Relaxed surfaces of ThLa2V2N6 (I4/mmm)

Miller indices refer to the conventional cell with roughly a = 3.9 Å, c = 20.0 Å. A slab's termination, or an adsorbate's site, needn't be the most stable one. Unless it was free, the lattice is the bulk crystal's, which may come from another functional.

A (001) slab (4 La, 12 N, 2 Th and 4 V atoms), relaxed in r2SCAN:
22
Lattice="3.8908 0 0 0 3.8908 0 0 0 33.0987" pbc="T T F"
N 0 0 7.844
La 1.945 1.945 8.15
V 0 0 9.613
N 1.945 0 9.969
N 0 1.945 9.969
Th 1.945 1.945 11.645
N 1.945 0 13.209
N 0 1.945 13.209
V 0 0 13.58
La 1.945 1.945 15.164
N 0 0 15.405
N 1.945 1.945 17.694
La 0 0 17.934
V 1.945 1.945 19.519
N 1.945 0 19.889
N 0 1.945 19.889
Th 0 0 21.454
N 1.945 0 23.129
N 0 1.945 23.129
V 1.945 1.945 23.485
La 0 0 24.949
N 1.945 1.945 25.254

A (001) slab with La4N4 beyond the crystal's formula (8 La, 16 N, 2 Th and 4 V atoms), relaxed in r2SCAN:
30
Lattice="5.5024 0 0 0 5.5024 0 0 0 28.2977" pbc="T T F"
La 0.119 0.119 7.962
La 2.632 2.632 7.962
N 2.517 0.233 8.163
N 0.234 2.518 8.163
N 2.773 2.772 10.354
N 5.481 5.481 10.354
La 2.741 0.011 10.598
La 0.01 2.741 10.598
V 2.76 2.758 12.203
V 5.493 5.495 12.203
N 1.376 1.376 12.525
N 4.127 1.376 12.544
N 1.376 4.127 12.544
N 4.127 4.127 12.569
Th 2.745 0 14.149
Th 0.006 2.751 14.149
N 4.127 1.376 15.729
N 1.376 1.376 15.754
N 1.376 4.127 15.772
N 4.127 4.127 15.754
V 5.493 0.007 16.095
V 2.76 2.744 16.095
La 0.01 2.762 17.7
La 2.741 5.492 17.7
N 5.481 0.021 17.944
N 2.773 2.73 17.944
N 0.234 2.985 20.135
N 2.517 5.269 20.135
La 2.632 2.87 20.336
La 0.119 5.384 20.336

A (001) slab with N6ThV2 beyond the crystal's formula (6 La, 24 N, 4 Th and 8 V atoms), relaxed in r2SCAN:
42
Lattice="3.8908 0 0 0 7.7816 0 0 0 33.0987" pbc="T T F"
N 0 4.214 7.908
N 0 7.463 7.909
La 1.945 5.839 8.003
V 0 0.027 9.522
V 0 3.869 9.521
N 1.945 3.95 10.05
N 1.945 7.724 10.05
N 0 1.946 10.084
N 0 5.836 10.14
Th 1.945 1.947 11.374
Th 1.945 5.837 11.539
N 1.945 0.006 13.264
N 0 1.947 13.281
N 1.945 3.887 13.266
N 0 5.836 13.282
V 0 0.015 13.624
V 0 3.878 13.624
La 1.945 1.945 15.083
La 1.945 5.839 15.109
N 0 0.003 15.403
N 0 3.89 15.406
N 1.945 1.942 17.695
N 1.945 5.837 17.692
La 0 0 18.016
La 0 3.888 17.99
V 1.945 1.93 19.475
V 1.945 5.849 19.475
N 0 1.939 19.835
N 1.945 3.891 19.817
N 0 5.84 19.833
N 1.945 7.78 19.818
Th 0 3.89 21.56
Th 0 7.78 21.725
N 1.945 -0.001 23.014
N 0 2.003 23.049
N 1.945 3.891 22.958
N 0 5.777 23.049
V 1.945 1.919 23.577
V 1.945 5.858 23.577
La 0 3.888 25.096
N 1.945 2.264 25.19
N 1.945 5.513 25.19

A (001) slab with La2N4ThV2 beyond the crystal's formula (4 La, 10 N, 2 Th and 4 V atoms), relaxed in r2SCAN:
20
Lattice="3.8908 0 0 0 3.8908 0 0 0 32.6028" pbc="T T F"
La 0 0 7.998
N 1.945 0 9.598
N 0 1.945 9.598
V 1.945 1.945 9.577
Th 0 0 11.401
N 1.945 0 12.988
N 0 1.945 12.988
V 1.945 1.945 13.329
La 0 0 14.913
N 1.945 1.945 15.155
N 0 0 17.448
La 1.945 1.945 17.69
V 0 0 19.274
N 1.945 0 19.615
N 0 1.945 19.615
Th 1.945 1.945 21.202
V 0 0 23.026
N 1.945 0 23.004
N 0 1.945 23.004
La 1.945 1.945 24.605

A (001) slab with La4N2 beyond the crystal's formula (8 La, 14 N, 2 Th and 4 V atoms), relaxed in r2SCAN:
28
Lattice="3.8908 0 0 0 7.7816 0 0 0 28.2977" pbc="T T F"
La 0 4.127 8.003
La 0 7.545 8.003
N 1.945 5.836 8.129
N 0 3.91 10.307
N 0 7.762 10.307
La 1.945 5.836 10.639
La 1.945 1.945 10.68
V 0 3.895 12.221
V 0 7.778 12.221
N 1.945 0.012 12.527
N 0 1.945 12.512
N 1.945 3.878 12.527
N 0 5.836 12.546
Th 1.945 1.945 14.149
Th 1.945 5.836 14.149
N 1.945 0.012 15.771
N 0 1.945 15.786
N 1.945 3.878 15.771
N 0 5.836 15.751
V 0 3.895 16.076
V 0 7.778 16.076
La 1.945 1.945 17.617
La 1.945 5.836 17.659
N 0 3.91 17.99
N 0 7.762 17.99
N 1.945 5.836 20.169
La 0 4.127 20.295
La 0 7.545 20.295
